Relaxed surfaces of CrNi5 (C2/m)

Miller indices refer to the conventional cell with roughly a = 7.8 Å, b = 3.5 Å, c = 5.0 Å, beta = 108.4°. A slab's termination, or an adsorbate's site, needn't be the most stable one. Unless it was free, the lattice is the bulk crystal's, which may come from another functional.

A (11-2) slab (6 Cr and 30 Ni atoms), relaxed in r2SCAN+rVV10:
36
Lattice="4.2845 0 0 -0.0097 7.3899 0 0 0 24.3965" pbc="T T F"
Cr 2.857 4.949 7.027
Ni 2.833 0.042 7.168
Ni 0.715 1.258 7.168
Ni 2.858 2.44 7.183
Ni 0.71 3.662 7.206
Ni 0.703 6.193 7.176
Cr 4.271 0.008 9.165
Ni 2.122 1.253 9.179
Ni 4.255 2.474 9.176
Ni 2.136 3.711 9.16
Ni 4.266 4.922 9.159
Ni 2.126 6.142 9.161
Ni 3.552 1.227 11.197
Cr 1.403 2.469 11.182
Ni 3.543 3.709 11.185
Ni 1.398 4.943 11.171
Ni 3.544 6.161 11.181
Ni 1.41 7.381 11.183
Ni 2.814 0.014 13.214
Ni 0.68 1.235 13.215
Ni 2.826 2.452 13.225
Ni 0.681 3.687 13.212
Cr 2.821 4.926 13.215
Ni 0.671 6.168 13.199
Ni 2.098 1.253 15.235
Ni 4.242 2.473 15.238
Ni 2.088 3.684 15.236
Ni 4.253 4.921 15.221
Ni 2.101 6.142 15.217
Cr 4.237 7.387 15.232
Ni 3.52 1.202 17.22
Ni 3.513 3.733 17.191
Ni 1.365 4.955 17.213
Ni 3.509 6.138 17.229
Ni 1.391 7.353 17.228
Cr 1.366 2.447 17.369

A (310) slab (6 Cr and 30 Ni atoms), relaxed in r2SCAN+rVV10:
36
Lattice="4.9524 0 0 -1.285 6.4156 0 0 0 24.3639" pbc="T T F"
Cr -1.276 6.395 7.023
Ni 2.485 0.008 7.183
Ni 1.239 2.162 7.16
Ni 3.679 2.154 7.152
Ni 0 4.255 7.166
Ni 2.425 4.273 7.159
Ni -0.007 1.43 9.143
Ni 2.441 1.446 9.135
Ni -0.042 5.706 9.149
Ni 1.211 3.567 9.161
Cr 3.688 3.588 9.164
Ni 2.423 5.711 9.161
Ni 1.22 0.723 11.16
Cr 3.691 0.736 11.156
Ni -0.028 2.859 11.173
Ni 2.428 2.852 11.179
Ni 1.184 4.995 11.156
Ni 3.665 5.012 11.185
Ni 2.441 0.016 13.178
Ni 4.922 0.033 13.208
Ni 1.181 2.169 13.191
Ni 3.679 2.176 13.185
Ni -0.066 4.305 13.203
Cr 2.415 4.292 13.208
Cr 2.419 1.44 15.199
Ni -0.057 1.461 15.203
Ni 1.161 3.598 15.221
Ni 3.666 3.582 15.229
Ni -0.088 5.738 15.215
Ni 2.398 5.732 15.203
Ni 1.154 0.773 17.198
Ni 3.681 0.755 17.205
Ni -0.085 2.867 17.204
Ni 2.427 2.874 17.211
Ni 3.622 5.02 17.181
Cr 1.145 5.048 17.341

A (110) slab (4 Cr and 20 Ni atoms, net moment 4.3 μB), relaxed in r2SCAN+rVV10:
24
Lattice="4.2845 0 0 -1.4592 4.7325 0 0 0 25.8608" pbc="T T F"
Ni 1.503 1.744 7.212
Ni 0.638 4.061 7.207
Cr 2.798 4.709 8.074
Ni -0.667 2.333 8.202
Ni 1.433 2.974 9.241
Ni 2.152 0.647 9.263
Ni 0.003 1.262 10.296
Ni -0.727 3.634 10.292
Ni 2.147 1.911 11.347
Cr 1.424 4.279 11.356
Ni 0.742 0.198 12.409
Ni 0.009 2.553 12.393
Ni 2.149 3.194 13.44
Ni 2.887 0.849 13.473
Ni 0.729 1.481 14.503
Cr 0.011 3.85 14.536
Ni 2.866 2.122 15.547
Ni 2.153 4.497 15.576
Ni 1.459 0.425 16.638
Ni 0.72 2.743 16.609
Ni 3.577 1.059 17.688
Cr 2.891 3.406 17.715
Ni 1.408 1.664 18.656
Ni 0.777 4.072 18.658

A (20-1) slab (6 Cr and 30 Ni atoms), relaxed in r2SCAN+rVV10 with the first 12 atoms held:
36
Lattice="5.5118 0 0 -2.209 6.6107 0 0 0 23.0684" pbc="T T F"
Ni 5.494 0.001 10.653
Ni 3.306 1.122 10.663
Cr 1.092 2.214 10.658
Ni 4.389 3.307 10.653
Ni 2.201 4.427 10.663
Cr -0.013 5.52 10.658
Ni 1.632 0.564 12.414
Ni 4.946 1.669 12.415
Ni 2.748 2.774 12.415
Ni 0.527 3.869 12.414
Ni 3.841 4.974 12.415
Ni 1.644 6.079 12.415
Cr 5.504 0.014 7.003
Cr 4.399 3.32 7.003
Ni 3.238 1.074 7.218
Ni 1.155 2.237 7.247
Ni 2.133 4.379 7.218
Ni 0.05 5.543 7.247
Ni 1.636 0.559 8.924
Ni 4.945 1.657 8.874
Ni 2.763 2.772 8.902
Ni 0.531 3.864 8.924
Ni 3.84 4.963 8.874
Ni 1.658 6.077 8.902
Ni -0.007 0.034 14.173
Cr 3.286 1.116 14.201
Ni 1.076 2.215 14.169
Ni -1.111 3.339 14.173
Cr 2.182 4.421 14.201
Ni -0.028 5.521 14.169
Ni 1.602 0.576 15.86
Ni -0.551 1.677 15.852
Ni 2.732 2.773 15.867
Ni 0.498 3.881 15.86
Ni -1.655 4.982 15.852
Ni 1.627 6.078 15.867

A (510) slab (8 Cr and 40 Ni atoms), relaxed in r2SCAN+rVV10:
48
Lattice="4.9524 0 0 1.2398 9.4619 0 0 0 24.7778" pbc="T T F"
Ni 1.218 2.096 7.259
Ni 3.661 2.103 7.251
Cr 4.937 0.047 7.556
Ni 2.467 0.001 7.676
Ni 2.472 7.377 8.09
Ni 4.91 7.371 8.073
Ni 1.222 5.321 8.507
Ni 3.669 5.304 8.496
Cr 4.92 3.246 8.938
Ni 2.446 3.266 8.988
Ni 1.205 1.152 9.45
Ni 3.678 1.144 9.454
Ni 1.221 8.5 9.884
Ni 3.672 8.494 9.862
Ni 2.443 6.408 10.312
Cr 4.926 6.406 10.339
Ni 1.208 4.324 10.802
Ni 3.674 4.321 10.794
Ni 2.43 2.243 11.266
Ni 4.918 2.258 11.264
Ni 1.2 0.153 11.701
Cr 3.674 0.155 11.683
Ni 3.666 7.524 12.15
Ni 1.2 7.53 12.179
Ni 2.434 5.451 12.599
Ni 4.92 5.457 12.628
Ni 1.194 3.366 13.077
Cr 3.672 3.364 13.095
Ni 2.429 1.261 13.514
Ni 4.917 1.277 13.512
Ni 2.426 8.657 13.976
Ni 4.912 8.66 13.984
Cr 3.66 6.575 14.438
Ni 1.19 6.573 14.466
Ni 2.413 4.481 14.894
Ni 4.913 4.488 14.916
Ni 1.189 2.367 15.328
Ni 3.668 2.375 15.324
Cr 2.427 0.273 15.84
Ni 4.9 0.254 15.79
Ni 2.412 7.661 16.271
Ni 4.917 7.677 16.282
Ni 1.162 5.604 16.687
Ni 3.676 5.61 16.704
Ni 4.879 3.518 17.102
Cr 2.409 3.472 17.222
Ni 1.176 1.424 17.519
Ni 3.685 1.417 17.526

A (100) slab (6 Cr and 30 Ni atoms), relaxed in r2SCAN+rVV10:
36
Lattice="4.9524 0 0 -0.0226 6.97 0 0 0 24.1921" pbc="T T F"
Ni -0.005 3.472 7.217
Ni 2.487 3.473 7.237
Ni -0.016 6.957 7.217
Ni 2.475 6.958 7.237
Cr 1.241 1.731 8.32
Cr 1.229 5.216 8.32
Ni 3.731 1.743 8.396
Ni 3.72 5.228 8.396
Ni 2.492 0.004 9.63
Ni -0.005 3.482 9.643
Ni 2.48 3.489 9.63
Ni -0.017 6.967 9.643
Ni 1.247 1.744 10.861
Ni 3.71 1.734 10.861
Ni 1.236 5.229 10.861
Ni 3.699 5.219 10.861
Cr 0 0 12.096
Ni 2.476 0 12.096
Cr -0.011 3.485 12.096
Ni 2.465 3.485 12.096
Ni 3.694 1.741 13.331
Ni 1.231 1.751 13.331
Ni 1.22 5.236 13.331
Ni 3.683 5.226 13.331
Ni 4.946 0.003 14.549
Ni 4.935 3.488 14.549
Ni 2.449 3.481 14.562
Ni 2.438 6.966 14.562
Ni 1.21 1.742 15.796
Ni 1.199 5.227 15.796
Cr 3.7 1.754 15.872
Cr 3.689 5.239 15.872
Ni 2.455 0.012 16.955
Ni 4.946 0.013 16.975
Ni 2.443 3.497 16.955
Ni 4.934 3.498 16.975

A (710) slab (12 Cr and 60 Ni atoms), relaxed in r2SCAN+rVV10:
72
Lattice="4.9524 0 0 -1.3076 12.7562 0 0 0 26.794" pbc="T T F"
Ni 1.22 11.318 7.237
Ni 3.648 11.326 7.233
Cr 1.263 0.586 7.729
Ni 3.74 0.598 7.877
Ni 1.219 7.97 8.231
Ni 3.664 7.964 8.196
Ni -0.02 2.624 8.517
Ni 2.491 2.63 8.527
Cr -0.038 9.961 8.79
Ni 2.452 9.966 8.832
Ni 1.25 4.634 9.155
Ni 3.689 4.653 9.152
Ni 1.196 12.008 9.501
Ni 3.662 12.014 9.532
Ni 2.456 6.647 9.835
Cr -0.025 6.655 9.783
Ni 1.251 1.31 10.184
Ni 3.695 1.323 10.174
Ni 1.213 8.688 10.541
Ni 3.665 8.68 10.545
Ni 2.473 3.348 10.849
Cr -0.002 3.369 10.863
Ni -0.039 10.726 11.208
Ni 2.421 10.717 11.188
Ni 1.221 5.381 11.529
Ni 3.676 5.377 11.537
Cr -0.001 0.009 11.87
Ni 1.173 12.749 11.861
Ni -0.035 7.391 12.209
Ni 2.431 7.392 12.229
Ni 1.234 2.026 12.543
Ni 3.693 2.012 12.543
Ni 1.179 9.419 12.876
Cr 3.66 9.417 12.907
Ni 2.449 4.049 13.206
Ni -0.022 4.063 13.233
Ni 2.393 11.446 13.562
Ni -0.078 11.46 13.588
Ni 1.192 6.09 13.918
Cr 3.664 6.093 13.887
Ni -0.014 0.74 14.251
Ni 2.445 0.726 14.251
Ni -0.06 8.117 14.564
Ni 2.407 8.118 14.584
Cr 3.68 2.743 14.925
Ni 1.199 2.76 14.933
Ni 1.15 10.128 15.265
Ni 3.647 10.132 15.258
Ni -0.05 4.792 15.605
Ni 2.411 4.783 15.585
Cr 2.374 12.141 15.932
Ni -0.101 12.161 15.945
Ni 3.658 6.829 16.248
Ni 1.158 6.821 16.253
Ni -0.017 1.429 16.62
Ni 2.428 1.442 16.611
Ni -0.085 8.862 16.959
Cr 2.396 8.854 17.011
Ni 1.175 3.5 17.293
Ni 3.662 3.495 17.262
Ni 1.122 10.875 17.639
Ni 3.635 10.856 17.642
Ni -0.081 5.543 17.962
Cr 2.409 5.548 18.003
Ni 1.188 0.123 18.267
Ni 3.699 0.129 18.278
Ni 1.151 7.538 18.563
Ni 3.659 7.544 18.598
Ni -0.062 2.155 18.917
Cr 2.416 2.167 19.064
Ni 1.151 4.192 19.557
Ni 3.676 4.183 19.56

A (010) slab (12 Cr and 60 Ni atoms), relaxed in r2SCAN+rVV10:
72
Lattice="4.9524 0 0 -0.1197 14.8343 0 0 0 23.0048" pbc="T T F"
Cr 2.448 7.38 7.005
Cr -0.088 14.798 7.005
Ni 2.487 2.432 7.186
Ni -0.002 2.535 7.194
Ni 2.444 4.864 7.203
Ni -0.025 4.952 7.17
Ni -0.02 7.39 7.218
Ni -0.049 9.85 7.186
Ni 2.415 9.952 7.194
Ni -0.092 12.281 7.203
Ni 2.391 12.369 7.17
Ni 2.396 14.807 7.218
Ni 1.243 1.243 8.858
Ni 3.728 1.223 8.866
Ni 1.205 3.699 8.883
Cr 3.687 3.696 8.907
Ni 1.214 6.151 8.853
Ni 3.682 6.18 8.865
Ni 1.192 8.64 8.866
Ni 3.66 8.66 8.858
Cr 1.151 11.113 8.907
Ni 3.621 11.116 8.883
Ni 1.146 13.597 8.865
Ni 3.631 13.569 8.853
Ni 2.464 2.448 10.624
Ni 0.002 2.469 10.63
Ni 2.439 4.932 10.632
Ni -0.021 4.952 10.621
Ni -0.038 7.408 10.625
Cr 2.439 7.41 10.646
Ni -0.072 9.865 10.624
Ni 2.419 9.886 10.63
Ni -0.097 12.35 10.632
Ni 2.395 12.369 10.621
Cr -0.097 14.827 10.646
Ni 2.379 14.826 10.625
Ni 1.248 1.243 12.381
Ni 3.71 1.222 12.374
Ni 1.214 3.699 12.379
Cr 3.69 3.698 12.359
Ni 1.198 6.156 12.384
Ni 3.69 6.175 12.373
Ni 1.174 8.639 12.374
Ni 3.665 8.66 12.381
Cr 1.154 11.115 12.359
Ni 3.631 11.117 12.379
Ni 1.154 13.593 12.373
Ni 3.614 13.573 12.384
Ni 2.469 2.448 14.146
Ni -0.015 2.468 14.139
Ni 2.447 4.927 14.139
Ni -0.028 7.409 14.122
Cr 2.442 7.412 14.097
Ni -0.067 9.865 14.146
Ni 2.401 9.885 14.139
Ni -0.089 12.345 14.139
Cr -0.094 14.829 14.097
Ni 2.388 14.826 14.122
Ni -0.038 4.956 14.151
Ni 2.379 12.374 14.151
Ni 3.714 1.156 15.811
Ni 1.226 1.258 15.819
Ni 1.197 3.718 15.787
Ni 1.202 6.156 15.834
Ni 3.685 6.244 15.802
Ni 1.178 8.573 15.811
Ni 3.642 8.675 15.819
Ni 3.613 11.135 15.787
Ni 3.618 13.573 15.834
Ni 1.149 13.661 15.802
Cr 3.681 3.727 16
Cr 1.145 11.145 16

A (101) slab (12 Cr and 60 Ni atoms), relaxed in r2SCAN+rVV10:
72
Lattice="6.97 0 0 3.5246 10.5399 0 0 0 23.015" pbc="T T F"
Cr 3.505 3.503 6.995
Cr 6.99 3.503 6.995
Ni 0.023 0.012 7.235
Ni 3.508 0.012 7.235
Ni 1.757 1.689 7.234
Ni 5.242 1.689 7.234
Ni 5.246 5.325 7.223
Ni 8.731 5.325 7.223
Ni 3.499 7.042 7.186
Ni 6.985 7.042 7.186
Ni 5.255 8.824 7.218
Ni 8.74 8.824 7.218
Ni 1.764 3.509 8.849
Ni 5.249 3.509 8.849
Ni 3.494 1.752 8.881
Ni 6.979 1.752 8.881
Ni 3.504 5.258 8.888
Ni 6.989 5.258 8.888
Cr 5.243 7.046 8.864
Cr 8.728 7.046 8.864
Ni 3.519 8.797 8.9
Ni 7.004 8.797 8.9
Ni 5.257 10.524 8.912
Ni 8.742 10.524 8.912
Ni 1.746 1.761 10.631
Ni 5.231 1.761 10.631
Ni 3.492 3.509 10.596
Ni 6.977 3.509 10.596
Ni 5.246 5.27 10.612
Ni 8.731 5.27 10.612
Ni 3.516 7.03 10.639
Ni 7.001 7.03 10.639
Cr 3.483 0.002 10.666
Cr 6.968 0.002 10.666
Ni 5.265 8.778 10.669
Ni 8.75 8.778 10.669
Cr 1.756 3.509 12.349
Cr 5.241 3.509 12.349
Ni 3.499 5.273 12.346
Ni 6.984 5.273 12.346
Ni 1.747 0.001 12.419
Ni 5.232 0.001 12.419
Ni 3.494 1.75 12.384
Ni 6.979 1.75 12.384
Ni 5.248 7.021 12.376
Ni 8.733 7.021 12.376
Ni 3.518 8.781 12.403
Ni 7.003 8.781 12.403
Ni 1.745 1.758 14.134
Ni 5.23 1.758 14.134
Ni 3.507 3.526 14.103
Ni 6.992 3.526 14.103
Ni 1.76 5.253 14.115
Ni 5.245 5.253 14.115
Ni 5.259 8.792 14.127
Ni 8.745 8.792 14.127
Ni 3.476 0.001 14.166
Ni 6.961 0.001 14.166
Cr 3.52 7.005 14.151
Cr 7.006 7.005 14.151
Ni 3.482 1.822 15.781
Ni 6.967 1.822 15.781
Ni 1.731 3.499 15.78
Ni 5.216 3.499 15.78
Ni 3.509 5.226 15.797
Ni 6.994 5.226 15.797
Ni 5.264 7.009 15.829
Ni 8.749 7.009 15.829
Ni 3.518 8.725 15.792
Ni 7.003 8.725 15.792
Cr 1.735 0.008 16.02
Cr 5.22 0.008 16.02

A (312) slab (8 Cr and 40 Ni atoms), relaxed in r2SCAN+rVV10:
48
Lattice="6.543 0 0 1.9344 7.1864 0 0 0 25.6404" pbc="T T F"
Ni 5.514 5.416 7.287
Ni 3.342 4.631 7.736
Cr 7.492 4.036 7.96
Ni 3.272 0.459 8.136
Ni 5.143 3.307 8.536
Ni 2.875 6.921 8.526
Ni 7.069 6.295 8.948
Ni 2.816 2.643 8.957
Ni 7.036 1.997 9.381
Cr 4.723 5.615 9.46
Ni 4.712 1.338 9.812
Ni 2.352 4.912 9.881
Ni 2.338 0.7 10.323
Ni 6.562 4.241 10.319
Cr 6.543 0.009 10.75
Ni 4.219 3.578 10.771
Ni 1.893 2.924 11.218
Ni 6.14 6.516 11.244
Ni 6.091 2.256 11.662
Ni 3.781 5.842 11.691
Ni 1.441 5.181 12.131
Cr 3.758 1.583 12.161
Ni 1.416 0.905 12.597
Ni 5.635 4.498 12.58
Ni 3.298 3.843 13.043
Ni 5.623 0.25 13.06
Cr 0.957 3.165 13.48
Ni 5.208 6.754 13.51
Ni 2.867 6.093 13.949
Ni 5.167 2.493 13.979
Ni 2.821 1.824 14.423
Ni 7.052 5.419 14.396
Ni 0.496 1.17 14.869
Cr 4.714 4.739 14.89
Ni 4.695 0.507 15.321
Ni 2.376 4.048 15.317
Ni 6.546 3.41 15.828
Ni 4.297 7.023 15.759
Cr 1.925 6.319 16.18
Ni 4.222 2.751 16.259
Ni 1.898 2.105 16.683
Ni 6.123 5.64 16.692
Ni 6.114 1.441 17.104
Ni 3.774 5.014 17.114
Ni 1.443 4.289 17.505
Cr 3.766 0.712 17.68
Ni 1.372 0.117 17.904
Ni 7.678 6.519 18.353

A (111) slab (10 Cr and 50 Ni atoms), relaxed in r2SCAN+rVV10 with the first 24 atoms held:
60
Lattice="7.3899 0 0 -2.4521 7.0266 0 0 0 25.3829" pbc="T T F"
Ni 1.241 1.752 10.847
Ni 3.698 1.752 10.841
Ni 6.155 1.752 10.836
Ni -1.223 5.265 10.841
Ni 1.234 5.265 10.836
Ni 3.71 5.266 10.847
Cr 0.006 3.504 12.074
Ni 2.481 3.509 12.078
Ni 4.92 3.499 12.071
Ni -2.44 7.022 12.078
Ni -0.001 7.013 12.071
Cr 2.475 7.017 12.074
Ni 1.235 1.743 13.307
Ni 3.692 1.743 13.301
Ni 6.167 1.743 13.312
Ni -1.229 5.256 13.301
Ni 1.246 5.257 13.312
Ni 3.703 5.256 13.307
Ni 0.018 3.5 14.543
Ni 2.457 3.49 14.536
Cr 4.932 3.495 14.539
Cr 0.011 7.008 14.539
Ni 2.487 7.013 14.543
Ni 4.926 7.004 14.536
Cr 4.921 3.51 7.034
Cr 0 7.024 7.034
Ni 4.989 0.009 7.227
Ni 0.068 3.522 7.227
Ni 2.427 3.507 7.215
Ni 4.895 7.02 7.215
Ni 3.712 1.753 8.349
Ni 6.167 1.76 8.343
Ni -1.209 5.266 8.349
Ni 1.246 5.273 8.343
Ni 1.226 1.746 8.357
Ni 3.694 5.259 8.357
Ni 2.483 0.005 9.594
Ni 0 3.507 9.621
Cr 2.47 3.504 9.608
Ni 4.952 3.519 9.594
Ni 2.469 7.021 9.621
Cr 4.939 7.018 9.608
Ni 1.229 1.741 15.764
Ni 3.705 1.731 15.78
Ni 6.16 1.747 15.777
Ni -1.216 5.244 15.78
Ni 1.239 5.26 15.777
Ni 3.698 5.254 15.764
Cr 2.462 3.5 17.033
Cr 4.931 7.013 17.033
Ni 0.003 3.48 17.056
Ni 4.926 3.509 17.058
Ni 0.005 7.022 17.058
Ni 2.471 6.993 17.056
Ni 3.686 1.704 18.143
Ni 6.155 1.757 18.141
Ni -1.235 5.217 18.143
Ni 1.234 5.271 18.141
Ni 1.245 1.726 18.163
Ni 3.714 5.24 18.163

A (71-2) slab (10 Cr and 50 Ni atoms), relaxed in r2SCAN+rVV10:
60
Lattice="7.3899 0 0 2.4687 8.1998 0 0 0 23.7983" pbc="T T F"
Cr 4.921 3.667 7.066
Ni 2.427 3.911 7.242
Ni 3.681 7.813 7.244
Ni 6.205 7.805 7.248
Ni 7.468 3.818 7.283
Ni 8.629 7.913 7.257
Cr 2.47 1.545 8.043
Ni 7.38 1.56 8.145
Ni 4.937 1.485 8.209
Ni 3.732 5.616 8.208
Ni 6.157 5.609 8.182
Ni 8.635 5.675 8.197
Ni 1.255 3.374 9.265
Ni 3.702 3.383 9.262
Ni 6.169 3.368 9.258
Cr 2.493 7.504 9.253
Ni 4.954 7.476 9.268
Ni 7.391 7.488 9.268
Ni 1.235 1.178 10.298
Ni 3.702 1.166 10.307
Ni 6.172 1.163 10.318
Ni 2.48 5.27 10.319
Ni 4.941 5.258 10.317
Cr 7.405 5.259 10.316
Ni 2.473 3.042 11.355
Cr 4.94 3.038 11.366
Ni 7.404 3.025 11.365
Ni 3.72 7.14 11.359
Ni 6.163 7.139 11.361
Ni 8.635 7.14 11.368
Cr 2.472 0.803 12.432
Ni 4.939 0.798 12.443
Ni 7.398 0.816 12.433
Ni 3.718 4.902 12.437
Ni 6.161 4.901 12.44
Ni 8.635 4.9 12.43
Ni 1.241 2.677 13.481
Ni 3.71 2.674 13.491
Ni 6.177 2.663 13.501
Cr 2.476 6.781 13.483
Ni 4.94 6.783 13.481
Ni 7.401 6.771 13.479
Ni 1.244 0.473 14.54
Ni 3.711 0.458 14.536
Ni 6.158 0.467 14.534
Cr 7.388 4.536 14.545
Ni 2.49 4.552 14.531
Ni 4.927 4.565 14.53
Ni 2.476 2.356 15.59
Ni 3.724 6.431 15.617
Ni 6.149 6.425 15.591
Ni 8.636 6.366 15.601
Ni 7.422 2.281 15.653
Cr 4.942 2.296 15.755
Ni 7.334 0.023 16.515
Ni 1.252 4.128 16.542
Ni 3.676 4.236 16.55
Ni 6.2 4.228 16.555
Ni 7.454 8.13 16.556
Cr 2.492 0.174 16.732

A (001) slab (6 Cr and 30 Ni atoms), relaxed in r2SCAN+rVV10:
36
Lattice="4.2845 0 0 -1.4689 6.376 0 0 0 28.3381" pbc="T T F"
Ni -0.758 6.069 7.265
Ni 1.36 5.168 7.929
Ni -0.078 1.916 7.951
Ni 2.106 0.982 8.68
Ni -0.743 4.157 8.698
Cr 1.415 3.203 9.375
Cr 4.253 0.026 9.481
Ni 3.527 2.27 10.261
Ni 0.645 5.434 10.294
Ni 1.403 1.303 11.052
Ni 2.795 4.49 11.055
Ni 3.546 0.349 11.818
Ni 0.674 3.524 11.802
Ni 2.815 2.575 12.603
Ni -0.063 5.769 12.594
Ni 0.677 1.627 13.374
Ni 2.078 4.812 13.378
Cr -0.06 3.847 14.147
Cr 2.834 0.665 14.191
Ni 2.097 2.885 14.964
Ni -0.773 6.076 14.96
Ni -0.041 1.937 15.735
Ni 1.369 5.119 15.744
Ni 2.1 0.987 16.536
Ni -0.772 4.163 16.52
Ni 4.264 0.022 17.283
Ni 1.371 3.209 17.286
Ni 0.66 5.454 18.044
Ni 3.532 2.241 18.077
Cr 2.805 4.485 18.857
Cr 1.359 1.309 18.963
Ni 3.517 0.355 19.64
Ni 0.668 3.53 19.658
Ni 2.852 2.596 20.386
Ni -0.055 5.72 20.409
Ni 2.063 4.819 21.073

A (51-4) slab (10 Cr and 50 Ni atoms), relaxed in r2SCAN+rVV10:
60
Lattice="7.3899 0 0 -2.469 8.1762 0 0 0 23.8198" pbc="T T F"
Cr 2.491 6.032 7.065
Ni 3.712 1.833 7.248
Ni 1.267 1.941 7.254
Ni 6.134 1.905 7.254
Ni 4.964 5.805 7.265
Ni -0.071 5.941 7.274
Cr -2.442 8.151 8.025
Ni 2.489 0.003 8.172
Ni 4.92 0.05 8.217
Ni -1.199 4.078 8.207
Ni 1.214 4.14 8.222
Ni 3.682 4.063 8.195
Ni -0.003 2.242 9.276
Cr 2.463 2.233 9.263
Ni 4.94 2.237 9.275
Ni -1.22 6.338 9.291
Ni 3.667 6.333 9.252
Ni 1.243 6.352 9.265
Ni 1.226 0.367 10.311
Ni 3.702 0.364 10.337
Ni 6.179 0.368 10.296
Ni 0.008 4.461 10.334
Ni 2.463 4.457 10.325
Cr 4.926 4.454 10.32
Ni 1.238 2.591 11.375
Ni 3.683 2.588 11.376
Ni 6.176 2.583 11.372
Cr -0.004 6.671 11.384
Ni 2.48 6.677 11.359
Ni 4.908 6.689 11.366
Cr 4.936 0.736 12.436
Ni -1.244 4.824 12.447
Ni 1.249 4.818 12.443
Ni 3.694 4.815 12.444
Ni 0.024 0.717 12.454
Ni 2.452 0.729 12.462
Ni 2.469 2.95 13.494
Ni 4.924 2.946 13.486
Cr 0.006 2.953 13.499
Ni -1.247 7.039 13.524
Ni 1.23 7.042 13.483
Ni 3.706 7.039 13.509
Ni 6.152 1.069 14.529
Ni -0.008 5.169 14.545
Ni 4.935 5.165 14.544
Ni 1.265 1.074 14.568
Ni 3.689 1.054 14.555
Cr 2.469 5.173 14.557
Ni 1.25 3.343 15.624
Ni 3.717 3.266 15.598
Ni 6.131 3.328 15.612
Ni 0.011 7.356 15.603
Ni 2.443 7.404 15.648
Cr 4.904 7.432 15.795
Ni 5.004 1.465 16.546
Ni -0.032 1.602 16.556
Ni -1.202 5.502 16.566
Ni 3.664 5.466 16.566
Ni 1.22 5.574 16.572
Cr 2.441 1.374 16.755

A (512) slab (10 Cr and 50 Ni atoms), relaxed in r2SCAN+rVV10:
60
Lattice="7.4422 0 0 -2.5297 8.1812 0 0 0 23.768" pbc="T T F"
Cr 7.393 0.109 7.057
Ni 6.101 4.14 7.237
Ni 0.788 5.511 7.225
Ni 2.162 1.288 7.26
Ni 4.094 2.7 7.269
Ni 2.844 6.756 7.261
Cr 0.801 3.224 8.051
Ni 4.162 0.461 8.151
Ni 6.142 1.914 8.197
Ni 2.878 4.585 8.188
Ni 4.91 5.974 8.168
Ni -0.499 7.315 8.195
Cr 1.591 6.449 9.248
Ni 0.794 1.014 9.261
Ni 2.864 2.364 9.254
Ni 4.902 3.753 9.266
Ni -0.474 5.104 9.257
Ni 3.672 7.835 9.259
Ni 2.866 0.119 10.283
Cr 4.936 1.491 10.313
Ni -0.426 2.869 10.308
Ni 1.623 4.214 10.288
Ni 3.667 5.595 10.304
Ni -1.732 6.947 10.297
Ni 7.014 0.628 11.344
Ni 1.621 1.985 11.339
Ni 2.421 7.442 11.349
Ni 3.67 3.357 11.354
Cr 5.74 4.727 11.358
Ni 0.37 6.075 11.355
Ni 3.703 1.117 12.414
Ni 5.752 2.489 12.429
Ni 0.36 3.846 12.424
Ni 2.423 5.214 12.419
Ni 4.474 6.581 12.413
Cr -0.896 7.928 12.41
Ni 5.75 0.26 13.48
Ni 0.357 1.605 13.46
Cr 2.438 2.983 13.455
Ni 4.508 4.355 13.485
Ni -0.866 5.708 13.471
Ni 1.177 7.061 13.464
Ni 2.471 0.721 14.502
Ni 4.509 2.11 14.514
Ni -0.863 3.46 14.507
Ni 1.172 4.82 14.509
Cr 3.253 6.206 14.52
Ni -2.125 7.552 14.511
Ni 1.231 2.56 15.571
Ni 3.211 4.013 15.617
Ni 5.342 5.341 15.573
Ni -0.066 6.682 15.6
Ni 1.966 8.07 15.58
Cr 6.572 1.251 15.717
Ni 1.273 0.334 16.531
Ni 3.279 1.774 16.499
Ni 5.212 3.186 16.508
Ni 2 5.899 16.507
Ni 4.056 7.144 16.543
Cr -0.019 4.365 16.711

A (130) slab (10 Cr and 50 Ni atoms), relaxed in r2SCAN+rVV10:
60
Lattice="4.9524 0 0 1.1427 11.2649 0 0 0 25.3794" pbc="T T F"
Ni 3.699 1.497 7.236
Ni 1.272 1.607 7.203
Cr 3.702 3.986 7.373
Ni 1.249 3.938 7.604
Ni 1.21 6.311 7.937
Ni 3.656 6.451 7.976
Ni 1.169 8.713 8.331
Ni 3.653 8.837 8.312
Cr 1.179 11.189 8.535
Ni 3.632 11.259 8.647
Ni 2.464 2.438 9.056
Ni 4.95 2.461 9.066
Ni 2.443 4.877 9.443
Ni 4.916 4.902 9.423
Ni 4.884 7.321 9.815
Cr 2.419 7.322 9.854
Ni 2.406 9.78 10.164
Ni 4.879 9.757 10.164
Ni 1.238 0.937 10.569
Ni 3.719 0.923 10.559
Ni 1.22 3.393 10.966
Cr 3.701 3.388 10.982
Ni 1.187 5.828 11.358
Ni 3.682 5.84 11.36
Ni 1.164 8.273 11.735
Ni 3.655 8.293 11.735
Cr 1.162 10.716 12.133
Ni 3.634 10.714 12.094
Ni 2.47 1.871 12.466
Ni 4.95 1.901 12.487
Ni 2.441 4.335 12.892
Ni 4.922 4.364 12.913
Cr 2.42 6.785 13.247
Ni 4.9 6.787 13.285
Ni 2.418 9.228 13.645
Ni 4.879 9.207 13.645
Ni 1.252 0.408 14.022
Ni 3.71 0.396 14.019
Ni 1.219 2.843 14.413
Cr 3.69 2.848 14.397
Ni 1.201 5.299 14.81
Ni 3.673 5.312 14.82
Ni 1.176 7.72 15.215
Ni 3.654 7.744 15.215
Cr 1.163 10.178 15.525
Ni 3.65 10.18 15.564
Ni 4.949 1.359 15.936
Ni 2.476 1.334 15.957
Ni 2.442 3.774 16.313
Ni 4.927 3.797 16.324
Ni 4.902 6.242 16.732
Cr 2.402 6.312 16.845
Ni 2.412 8.788 17.048
Ni 4.881 8.664 17.067
Ni 4.879 11.049 17.404
Ni 2.372 11.19 17.442
Ni 1.19 2.297 17.776
Cr 3.689 2.249 18.009
Ni 3.692 4.738 18.143
Ni 1.167 4.628 18.176
